Relaxed surfaces of AgIn23Sb8S48 (Pm)

Miller indices refer to the conventional cell with roughly a = 10.6 Å, b = 15.3 Å, c = 12.5 Å, beta = 114.6°. A slab's termination, or an adsorbate's site, needn't be the most stable one. Unless it was free, the lattice is the bulk crystal's, which may come from another functional.

A (101) slab (2 Ag, 46 In, 96 S and 16 Sb atoms), relaxed in r2SCAN with the first 48 atoms held:
160
Lattice="15.4898 0 0 0 19.6774 0 0 0 27.1836" pbc="T T F"
Sb 3.853 17.125 11.809
Sb 11.637 17.125 11.809
Sb 1.903 13.521 12.004
Sb 5.813 13.546 11.991
Sb 9.677 13.546 11.991
Sb 13.587 13.521 12.004
Sb 0 17.014 11.987
Sb 7.745 17.009 11.973
S 1.858 15.648 13.356
S 13.632 15.648 13.356
S 5.879 15.651 13.356
S 9.611 15.651 13.356
S 3.84 6.135 13.497
S 11.65 6.135 13.497
S 7.745 6.213 13.546
S 0 6.176 13.55
S 2.013 9.699 13.576
S 5.743 9.689 13.607
S 9.747 9.689 13.607
S 13.477 9.699 13.576
S 7.745 12.711 13.636
S 5.792 19.193 13.579
S 9.698 19.193 13.579
S 1.817 19.259 13.646
S 13.673 19.259 13.646
S 1.882 2.792 13.659
S 5.805 2.849 13.707
S 9.685 2.849 13.707
S 13.608 2.792 13.659
S 0 12.738 13.686
S 3.868 12.857 13.686
S 11.622 12.857 13.686
Ag 0 1.233 13.88
In 3.862 1.228 14.171
In 7.745 1.217 14.155
In 11.627 1.228 14.171
In 0 8.494 14.449
In 7.745 8.498 14.527
In 5.792 5.095 14.743
In 9.698 5.095 14.743
In 3.859 8.351 14.71
In 11.631 8.351 14.71
In 1.92 5.036 14.786
In 13.57 5.036 14.786
In 7.745 14.602 15.342
In 0 14.601 15.402
In 3.858 14.553 15.581
In 11.632 14.553 15.581
S 5.779 0.98 6.93
S 1.89 1.026 7.091
S 9.782 0.983 7.191
S 5.781 10.511 7.186
S 9.748 10.498 7.222
S 3.83 17.174 7.175
S 7.737 17.223 7.209
S 11.661 17.203 7.212
S 13.721 10.643 7.317
S 1.793 10.66 7.281
S 15.462 17.253 7.259
S 1.904 13.837 7.391
S 5.808 13.844 7.446
S 9.682 13.844 7.42
S 13.601 13.839 7.367
S 13.478 1.146 7.475
Ag 0.007 12.305 7.568
S 7.814 4.096 7.707
S 3.753 4.154 7.724
In 7.752 12.139 7.819
In 11.639 12.201 7.838
In 3.873 12.188 7.863
In 3.893 19.506 8.086
In 7.69 19.563 8.067
In 0.016 19.55 8.23
In 1.899 16.089 8.441
In 5.785 16.11 8.391
In 9.692 16.111 8.371
In 11.573 19.416 8.436
In 13.564 16.074 8.476
In 5.786 2.792 8.867
In 2.201 2.61 9.109
In 9.401 2.586 9.154
In 7.702 5.726 9.545
S 15.488 8.015 9.507
In 3.872 5.746 9.601
In 5.795 9.749 9.577
In 9.682 9.827 9.637
In 1.873 9.856 9.69
In 13.539 2.278 9.757
In 13.665 9.929 9.756
S 13.564 4.799 9.915
S 7.763 8.122 9.992
S 3.814 8.155 10.004
S 4.004 1.266 10.179
S 7.577 1.251 10.198
S 11.675 8.291 10.217
S 5.763 17.826 10.243
S 1.958 17.872 10.242
S 9.748 17.862 10.216
S 13.504 17.942 10.239
S 7.736 11.434 10.273
S 3.901 11.458 10.297
S 11.623 11.535 10.281
S 0.224 1.328 10.365
S 11.4 1.357 10.498
S 7.764 14.982 10.526
S 11.665 14.993 10.549
S 15.465 15.004 10.499
S 0.048 11.307 10.641
S 3.84 14.976 10.569
S 5.799 4.696 10.741
S 1.995 4.577 10.824
S 9.613 4.606 10.752
In 0.071 6.008 10.805
In 11.578 5.968 10.814
In 1.929 11.206 15.663
In 5.8 11.2 15.671
In 9.691 11.219 15.669
In 13.55 11.207 15.668
In 13.51 18.43 16.028
In 5.84 18.479 15.985
In 9.647 18.484 15.991
In 1.952 18.494 16.054
S 2.021 6.918 16.44
S 13.36 6.859 16.388
S 5.835 6.993 16.444
S 9.676 6.884 16.485
S 7.741 16.834 16.489
S 11.584 16.841 16.493
S 3.867 16.855 16.479
S 15.466 16.881 16.519
S 3.932 0.519 16.616
S 7.748 0.537 16.606
S 11.645 0.505 16.618
S 15.481 9.895 16.617
S 3.857 10.024 16.732
S 7.758 9.977 16.665
S 11.619 10.009 16.734
S 1.884 13.481 16.729
S 5.855 13.489 16.687
S 9.635 13.495 16.695
S 13.599 13.476 16.732
S 0.161 0.511 16.841
S 0.078 4.014 16.845
S 3.958 4.088 16.834
S 7.649 4.086 16.855
S 11.449 3.978 17.011
Sb 5.785 2.978 18.127
Sb 1.372 2.195 18.22
Sb 7.622 6.196 18.185
Sb 3.724 6.139 18.276
Sb 11.556 6.094 18.325
Sb 0.054 5.945 18.454
Sb 9.967 2.749 18.695
Sb 13.491 2.527 18.826
S 5.8 4.836 19.699
S 1.943 4.959 19.694
S 9.642 4.931 19.784
S 13.588 4.881 19.758
S 15.457 1.926 20.182
S 11.648 1.951 20.307

A (101) slab (2 Ag, 46 In, 96 S and 16 Sb atoms), relaxed in r2SCAN with the first 57 atoms held:
160
Lattice="15.4898 0 0 0 19.6774 0 0 0 26.9902" pbc="T T F"
S 3.836 8.153 11.619
S 11.654 8.153 11.619
S 0 8.083 11.728
S 7.745 8.113 11.67
S 1.999 17.901 11.704
S 5.74 17.895 11.709
S 9.75 17.895 11.709
S 13.491 17.901 11.704
S 0 1.177 11.841
S 3.888 11.473 11.814
S 7.745 11.46 11.795
S 11.602 11.473 11.814
S 7.745 1.22 11.894
S 1.896 4.738 11.909
S 13.594 4.738 11.909
S 5.858 4.768 11.881
S 9.631 4.768 11.881
S 3.868 1.278 11.966
S 11.622 1.278 11.966
S 0 11.434 11.992
S 0 15.014 11.973
S 3.857 14.997 12.02
S 7.745 15.014 11.981
S 11.633 14.997 12.02
Sb 3.853 17.125 13.315
Sb 11.637 17.125 13.315
Sb 1.903 13.521 13.51
Sb 5.813 13.546 13.497
Sb 9.677 13.546 13.497
Sb 13.587 13.521 13.51
Sb 0 17.014 13.493
Sb 7.745 17.009 13.479
S 1.858 15.648 14.862
S 13.632 15.648 14.862
S 5.879 15.651 14.862
S 9.611 15.651 14.862
S 3.84 6.135 15.003
S 11.65 6.135 15.003
S 0 6.176 15.056
S 7.745 6.213 15.052
S 2.013 9.699 15.082
S 5.743 9.689 15.113
S 9.747 9.689 15.113
S 13.477 9.699 15.082
S 7.745 12.711 15.142
S 5.792 19.193 15.085
S 9.698 19.193 15.085
S 1.882 2.792 15.165
S 5.805 2.849 15.213
S 9.685 2.849 15.213
S 13.608 2.792 15.165
S 0 12.738 15.193
S 3.868 12.857 15.193
S 11.622 12.857 15.193
S 1.817 19.259 15.152
S 13.673 19.259 15.152
Ag 0 1.233 15.386
Sb 1.936 5.002 7.306
Sb 5.803 4.985 7.299
Sb 9.687 4.985 7.299
Sb 13.553 5.002 7.306
S 0 3.771 8.37
S 3.866 3.801 8.41
S 7.745 3.765 8.371
S 11.623 3.801 8.41
S 5.778 10.491 8.729
S 9.712 10.491 8.729
S 3.843 17.145 8.685
S 11.647 17.145 8.685
S 0 17.172 8.733
S 7.745 17.21 8.732
S 5.806 6.787 8.831
S 9.684 6.787 8.831
S 1.789 10.594 8.808
S 13.701 10.594 8.808
S 2 1.036 8.852
S 5.75 1.033 8.883
S 9.739 1.033 8.883
S 13.49 1.036 8.852
S 1.933 6.791 8.855
S 13.557 6.791 8.855
S 1.901 13.786 8.861
S 5.804 13.825 8.918
S 9.686 13.825 8.918
S 13.588 13.786 8.861
Ag 0 12.248 9.095
In 7.745 12.139 9.356
In 3.864 12.156 9.38
In 11.625 12.156 9.38
In 0 19.449 9.687
In 7.745 19.459 9.753
In 5.79 16.062 9.936
In 9.7 16.062 9.936
In 3.862 19.318 9.934
In 11.628 19.318 9.934
In 1.926 16.011 9.977
In 13.564 16.011 9.977
In 7.745 5.94 10.508
In 0 5.933 10.557
In 3.863 5.91 10.604
In 11.627 5.91 10.604
In 1.933 2.449 11.008
In 13.557 2.449 11.008
In 5.803 2.46 11.025
In 9.687 2.46 11.025
In 5.803 9.746 11.135
In 9.687 9.746 11.135
In 1.849 9.841 11.243
In 13.641 9.841 11.243
In 7.745 1.193 15.737
In 3.865 1.205 15.76
In 11.625 1.205 15.76
In 0 8.505 15.851
In 7.745 8.509 15.922
In 3.863 8.384 16.025
In 11.626 8.384 16.025
In 5.8 5.023 16.346
In 9.689 5.023 16.346
In 1.905 4.956 16.36
In 13.585 4.956 16.36
In 0 14.573 16.938
In 7.745 14.587 16.87
In 3.855 14.553 17.088
In 11.634 14.553 17.088
In 1.943 11.163 17.19
In 5.792 11.173 17.204
In 9.698 11.173 17.204
In 13.547 11.163 17.19
In 5.806 18.49 17.524
In 9.684 18.49 17.524
In 1.832 18.601 17.654
In 13.657 18.601 17.654
S 3.833 16.85 17.9
S 11.657 16.85 17.9
S 0 16.757 17.994
S 7.745 16.796 17.958
S 7.745 0.462 18.145
S 0 4.075 18.069
S 3.821 4.097 18.051
S 7.745 4.093 18.08
S 11.669 4.097 18.051
S 0 9.825 18.082
S 7.745 9.859 18.125
S 3.896 0.482 18.161
S 11.594 0.482 18.161
S 3.866 9.851 18.171
S 11.623 9.851 18.171
S 1.914 13.389 18.242
S 5.846 13.425 18.207
S 9.644 13.425 18.207
S 13.576 13.389 18.242
S 0 0.404 18.451
S 5.784 7.057 18.456
S 9.706 7.057 18.456
S 1.927 7.116 18.592
S 13.563 7.116 18.592
Sb 0 5.852 19.634
Sb 3.859 5.872 19.612
Sb 7.745 5.902 19.58
Sb 11.63 5.872 19.612

A (100) slab (2 Ag, 46 In, 96 S and 16 Sb atoms), relaxed in r2SCAN with the first 80 atoms held:
160
Lattice="12.6438 0 0 0 15.4898 0 0 0 33.8476" pbc="T T F"
S 9.96 0 12.221
S 9.964 7.745 12.228
S 3.473 2.013 12.27
S 9.997 3.857 12.253
S 3.497 5.743 12.292
S 3.497 9.747 12.292
S 9.997 11.633 12.253
S 3.473 13.477 12.27
In 4.953 0 12.427
In 4.988 7.745 12.496
In 5.207 3.859 12.582
In 5.207 11.631 12.582
Sb 12.02 1.903 12.81
Sb 11.991 5.813 12.812
Sb 11.991 9.677 12.812
Sb 12.02 13.587 12.81
S 7.322 1.999 13.426
S 7.33 5.74 13.427
S 7.33 9.75 13.427
S 7.322 13.491 13.426
S 0.891 7.745 13.822
S 0.893 0 13.879
S 0.79 3.868 13.938
S 0.79 11.622 13.938
Sb 8.797 3.853 14.435
Sb 8.797 11.637 14.435
Sb 8.982 0 14.535
Sb 8.98 7.745 14.52
In 3.242 1.934 14.836
In 3.242 13.556 14.836
In 3.239 5.799 14.853
In 3.239 9.691 14.853
S 4.829 0 15.015
S 10.848 1.858 15.042
S 10.846 5.879 15.043
S 10.846 9.611 15.043
S 10.848 13.632 15.042
S 4.819 7.745 15.083
S 4.803 3.868 15.174
S 4.803 11.622 15.174
In 0.101 7.745 16.243
In 0.132 0 16.295
In 0.262 3.858 16.426
In 0.262 11.632 16.426
S 1.775 1.896 16.847
S 1.735 5.858 16.838
S 1.735 9.631 16.838
S 1.775 13.594 16.847
S 7.886 5.792 17
S 7.886 9.698 17
S 7.862 1.817 17.092
S 7.862 13.673 17.092
Ag 6.546 0 18.117
S 11.313 3.836 18.297
In 6.697 7.745 18.347
S 11.373 7.745 18.321
S 11.313 11.654 18.297
S 11.428 0 18.356
In 6.696 3.862 18.367
In 6.696 11.627 18.367
S 5.084 1.882 18.702
In 9.731 5.807 18.736
In 9.731 9.683 18.736
S 5.084 13.608 18.702
S 5.058 5.805 18.772
S 5.058 9.685 18.772
In 9.711 1.853 18.873
In 9.711 13.637 18.873
S 8.531 3.888 20.12
S 8.534 7.745 20.097
S 8.531 11.602 20.12
S 2.104 3.84 20.227
S 2.104 11.65 20.227
S 2.096 0 20.293
S 8.654 0 20.255
S 2.061 7.745 20.308
In 3.699 1.92 20.797
In 3.628 5.792 20.789
In 3.628 9.698 20.789
In 3.699 13.57 20.797
S 12.037 5.794 6.914
S 12.037 9.695 6.914
S 11.985 1.778 7.047
S 11.985 13.712 7.047
S 3.018 3.753 7.513
S 3.018 11.737 7.513
Ag 10.789 0 8.22
In 1.441 5.433 8.258
In 11.036 7.745 8.329
In 1.441 10.057 8.258
In 1.397 2.169 8.407
In 10.968 3.866 8.431
In 10.968 11.623 8.431
In 1.397 13.32 8.407
S 9.36 1.895 8.851
S 9.38 5.818 8.923
S 9.38 9.672 8.923
S 9.36 13.595 8.851
S 1.909 7.745 9.35
S 1.877 0 9.646
S 0.315 3.884 10.018
S 0.315 11.606 10.018
S 0.047 7.745 10.275
S 12.594 0 10.441
S 6.482 3.844 10.418
S 6.482 11.645 10.418
S 6.474 0 10.478
S 6.45 7.745 10.497
In 8.076 1.929 10.988
In 8.018 5.785 10.977
In 8.018 9.705 10.977
In 8.076 13.561 10.988
S 11.691 1.824 22.031
S 5.439 3.862 21.962
S 11.689 5.913 22.013
S 11.689 9.577 22.013
S 5.439 11.627 21.962
S 11.691 13.665 22.031
S 5.6 0 22.122
In 0.46 3.867 22.116
S 5.586 7.745 22.122
In 0.46 11.623 22.116
In 0.784 0 22.409
In 0.77 7.745 22.429
Sb 7.721 1.827 22.593
Sb 7.668 5.878 22.605
Sb 7.668 9.612 22.605
Sb 7.721 13.663 22.593
S 2.885 1.831 23.27
S 9.302 3.874 23.317
S 2.869 5.906 23.265
S 2.869 9.584 23.265
S 9.302 11.616 23.317
S 2.885 13.659 23.27
S 8.96 7.745 23.78
S 8.945 0 23.874
Sb 4.282 0 24.194
Sb 4.266 7.745 24.181
Sb 4.7 3.857 24.29
Sb 4.7 11.633 24.29
In 11.491 1.946 24.621
In 11.464 5.788 24.6
In 11.464 9.701 24.6
In 11.491 13.543 24.621
S 0.453 3.878 24.701
S 0.453 11.611 24.701
S 6.54 2.141 24.889
S 6.529 5.606 24.886
S 6.529 9.884 24.886
S 6.54 13.349 24.889
S 0.37 0 24.972
S 0.33 7.745 24.975
In 8.543 3.855 25.67
In 8.543 11.635 25.67
S 9.974 2.022 26.566
S 9.949 5.718 26.553
S 9.949 9.771 26.553
S 9.974 13.467 26.566
In 8.096 7.745 26.695
In 8.088 0 26.793

A (100) slab (2 Ag, 46 In, 96 S and 16 Sb atoms), relaxed in r2SCAN with the first 80 atoms held:
160
Lattice="12.6438 0 0 0 15.4898 0 0 0 33.8476" pbc="T T F"
S 9.96 0 12.221
S 9.964 7.745 12.228
S 3.473 2.013 12.27
S 9.997 3.857 12.253
S 3.497 5.743 12.292
S 3.497 9.747 12.292
S 9.997 11.633 12.253
S 3.473 13.477 12.27
In 4.953 0 12.427
In 4.988 7.745 12.496
In 5.207 3.859 12.582
In 5.207 11.631 12.582
Sb 12.02 1.903 12.81
Sb 11.991 5.813 12.812
Sb 11.991 9.677 12.812
Sb 12.02 13.587 12.81
S 7.322 1.999 13.426
S 7.33 5.74 13.427
S 7.33 9.75 13.427
S 7.322 13.491 13.426
S 0.891 7.745 13.822
S 0.893 0 13.879
S 0.79 3.868 13.938
S 0.79 11.622 13.938
Sb 8.797 3.853 14.435
Sb 8.797 11.637 14.435
Sb 8.982 0 14.535
Sb 8.98 7.745 14.52
In 3.242 1.934 14.836
In 3.242 13.556 14.836
In 3.239 5.799 14.853
In 3.239 9.691 14.853
S 4.829 0 15.015
S 10.848 1.858 15.042
S 10.846 5.879 15.043
S 10.846 9.611 15.043
S 10.848 13.632 15.042
S 4.819 7.745 15.083
S 4.803 3.868 15.174
S 4.803 11.622 15.174
In 0.101 7.745 16.243
In 0.132 0 16.295
In 0.262 3.858 16.426
In 0.262 11.632 16.426
S 1.775 1.896 16.847
S 1.735 5.858 16.838
S 1.735 9.631 16.838
S 1.775 13.594 16.847
S 7.886 5.792 17
S 7.886 9.698 17
S 7.862 1.817 17.092
S 7.862 13.673 17.092
Ag 6.546 0 18.117
S 11.313 3.836 18.297
In 6.697 7.745 18.347
S 11.373 7.745 18.321
S 11.313 11.654 18.297
S 11.428 0 18.356
In 6.696 3.862 18.367
In 6.696 11.627 18.367
S 5.084 1.882 18.702
In 9.731 5.807 18.736
In 9.731 9.683 18.736
S 5.084 13.608 18.702
S 5.058 5.805 18.772
S 5.058 9.685 18.772
In 9.711 1.853 18.873
In 9.711 13.637 18.873
S 8.531 3.888 20.12
S 8.534 7.745 20.097
S 8.531 11.602 20.12
S 2.104 3.84 20.227
S 2.104 11.65 20.227
S 2.096 0 20.293
S 8.654 0 20.255
S 2.061 7.745 20.308
In 3.699 1.92 20.797
In 3.628 5.792 20.789
In 3.628 9.698 20.789
In 3.699 13.57 20.797
S 12.068 5.8 6.946
S 12.068 9.69 6.946
S 12.017 1.809 7.059
S 12.017 13.681 7.059
S 3.06 3.768 7.594
S 3.06 11.721 7.594
Ag 10.813 0 8.233
In 1.459 5.436 8.309
In 11.053 7.745 8.347
In 1.459 10.054 8.309
In 1.412 2.181 8.432
In 10.983 3.858 8.447
In 10.983 11.631 8.447
In 1.412 13.309 8.432
S 9.366 1.903 8.864
S 9.394 5.819 8.93
S 9.394 9.671 8.93
S 9.366 13.587 8.864
S 1.922 7.745 9.405
S 1.884 0 9.663
S 0.316 3.888 10.056
S 0.316 11.602 10.056
S 0.049 7.745 10.308
S 6.47 3.851 10.419
S 6.47 11.639 10.419
S 6.468 0 10.479
S 12.598 0 10.453
S 6.45 7.745 10.498
In 8.068 1.935 10.976
In 8.016 5.783 10.969
In 8.016 9.707 10.969
In 8.068 13.554 10.976
S 11.694 5.912 21.949
S 11.694 9.578 21.949
S 11.637 1.858 21.991
S 5.519 3.921 22.015
S 5.519 11.568 22.015
S 11.637 13.632 21.991
S 5.678 0 22.144
In 0.451 3.875 22.074
S 5.602 7.745 22.128
In 0.451 11.614 22.074
In 0.665 0 22.293
In 0.76 7.745 22.4
Sb 7.76 1.802 22.546
Sb 7.64 5.8 22.514
Sb 7.64 9.689 22.514
Sb 7.76 13.688 22.546
S 2.997 1.862 23.286
S 9.322 3.904 23.324
S 2.876 5.898 23.266
S 2.876 9.592 23.266
S 9.322 11.585 23.324
S 2.997 13.628 23.286
S 9.153 7.745 23.508
S 8.964 0 23.886
Sb 4.366 0 24.221
Sb 4.262 7.745 24.169
Sb 4.713 3.855 24.313
Sb 4.713 11.635 24.313
In 11.428 5.779 24.52
In 11.428 9.711 24.52
In 11.477 1.95 24.585
In 11.477 13.54 24.585
S 0.433 3.884 24.666
S 0.433 11.606 24.666
S 0.386 0 24.858
S 6.56 2.158 24.89
S 6.618 5.687 24.934
S 0.284 7.745 24.935
S 6.618 9.803 24.934
S 6.56 13.332 24.89
In 8.513 3.865 25.658
In 8.513 11.625 25.658
In 8.388 7.745 25.959
S 9.996 2.065 26.556
S 9.949 5.754 26.56
S 9.949 9.736 26.56
S 9.996 13.425 26.556
In 8.113 0 26.812
